Relaxed structures: GaAs0.375Sb0.625/In0.1875Al0.75Ga0.0625As0.9375Sb0.0625 on InP(001)

Each layer is strained to the substrate's lattice, and an alloy is one quasirandom cell.

Bulk In0.1875Al0.75Ga0.0625As0.9375Sb0.0625, strained in its (001) plane (12 Al, 15 As, 1 Ga, 3 In and 1 Sb atoms), relaxed in r2SCAN+rVV10:
32
Lattice="8.3226 0 0 0 8.3226 0 0 0 11.3096" pbc="T T T"
In 0.095 8.322 0.625
Al 4.067 8.321 0.62
In 0.001 4.162 0.71
Al 4.151 4.162 0.716
As 2.193 0 2.191
Sb 6.151 0 2.173
As 2.174 4.161 2.209
As 6.144 4.162 2.203
Al 2.128 2.072 3.562
Al 6.207 2.163 3.641
Al 6.207 6.159 3.642
Al 2.128 6.25 3.564
As 0.021 2.002 4.894
As 0.02 6.322 4.895
As 4.147 2.094 5.02
As 4.149 6.228 5.022
Al 0.001 0.002 6.358
Al 4.16 0.002 6.37
In 0.019 4.16 6.393
Al 4.148 4.159 6.388
As 6.229 8.32 7.748
As 2.091 -0.001 7.75
As 2.195 4.162 7.838
As 6.135 4.165 7.831
Al 2.119 2.079 9.135
Al 2.121 6.243 9.139
Ga 6.188 2.066 9.158
Al 6.192 6.258 9.163
As 0.009 2.103 10.404
As 0.009 6.22 10.398
As 4.133 2.088 10.598
As 4.139 6.234 10.595

A superlattice of the two layers (18 Al, 33 As, 25 Ga, 5 In and 15 Sb atoms), relaxed in r2SCAN:
96
Lattice="8.3226 0 0 0 8.3226 0 0 0 34.924" pbc="T T T"
Ga 4.07 0.025 0.778
Ga 4.042 4.135 0.817
Ga 0.13 4.163 0.809
Ga 0.106 8.32 0.761
As 2.091 0.012 2.248
Sb 6.244 0.014 2.242
As 2.091 4.149 2.301
Sb 6.241 4.146 2.25
Ga 2.141 6.252 3.638
Ga 2.084 2.071 3.696
Ga 6.247 2.079 3.832
Ga 6.153 6.242 3.775
As 4.139 2.076 5.141
As 4.121 6.246 5.14
As 0.027 2.076 5.151
Sb 0.016 6.245 5.206
Ga 4.146 0.002 6.526
Ga 4.144 4.158 6.523
Ga 0.008 0.125 6.642
Ga 0.01 4.036 6.638
Sb 2.111 0.04 8.163
Sb 6.207 0.038 8.166
Sb 2.111 4.12 8.164
Sb 6.207 4.123 8.167
Ga 2.074 6.243 9.665
Ga 6.25 6.245 9.709
Ga 2.182 2.079 9.785
Ga 6.129 2.077 9.822
Sb 4.136 6.246 11.247
Sb 0.022 2.075 11.292
As 4.128 2.074 11.262
Sb 0.031 6.247 11.288
Ga 4.075 0.104 12.735
Ga 4.089 4.054 12.712
Ga 0.104 0.002 12.893
Ga 0.094 4.159 12.87
As 2.153 4.128 14.224
As 2.152 0.033 14.28
Sb 6.187 0.036 14.297
Sb 6.189 4.127 14.286
Ga 2.221 6.211 15.592
Ga 2.125 2.114 15.701
Ga 6.054 6.24 15.801
Ga 6.203 2.086 15.913
Sb 0.036 6.22 17.035
As 0.06 2.115 17.09
As 4.095 2.112 17.263
As 4.069 6.209 17.259
Al 4.032 0.004 18.582
In 0.139 0.077 18.689
Al 4.119 4.153 18.724
In 0.027 4.098 18.787
Sb 6.13 0.007 20.15
As 2.229 0.011 20.244
As 6.126 4.147 20.217
As 2.193 4.151 20.277
Al 2.149 2.069 21.626
Al 6.204 6.165 21.642
Al 2.134 6.253 21.605
Al 6.186 2.152 21.665
As 0.013 1.997 22.919
As 0.013 6.325 22.918
As 4.157 2.093 23.083
As 4.16 6.23 23.055
Al 0 0.001 24.391
In 0.017 4.16 24.424
Al 4.155 4.166 24.435
Al 4.165 8.319 24.418
As 2.091 8.32 25.792
As 6.233 8.317 25.789
As 2.195 4.164 25.885
As 6.139 4.168 25.878
Al 2.123 2.075 27.188
Ga 6.191 2.063 27.2
Al 2.125 6.248 27.194
Al 6.195 6.262 27.207
As 0.005 6.225 28.442
As 0.006 2.099 28.453
As 4.146 2.078 28.656
As 4.152 6.245 28.653
Al 4.084 -0.001 30.02
In 0.077 8.319 29.989
Al 4.164 4.163 30.069
In 8.313 4.167 30.059
As 2.175 4.164 31.528
As 6.146 4.166 31.579
As 2.174 8.319 31.552
Sb 6.17 8.318 31.605
Al 2.105 2.091 32.885
Al 2.12 6.231 32.903
Al 6.232 2.188 33.047
Al 6.22 6.135 33.065
As 0.066 2.108 34.312
As 4.106 2.102 34.333
As 0.067 6.214 34.312
As 4.108 6.219 34.378
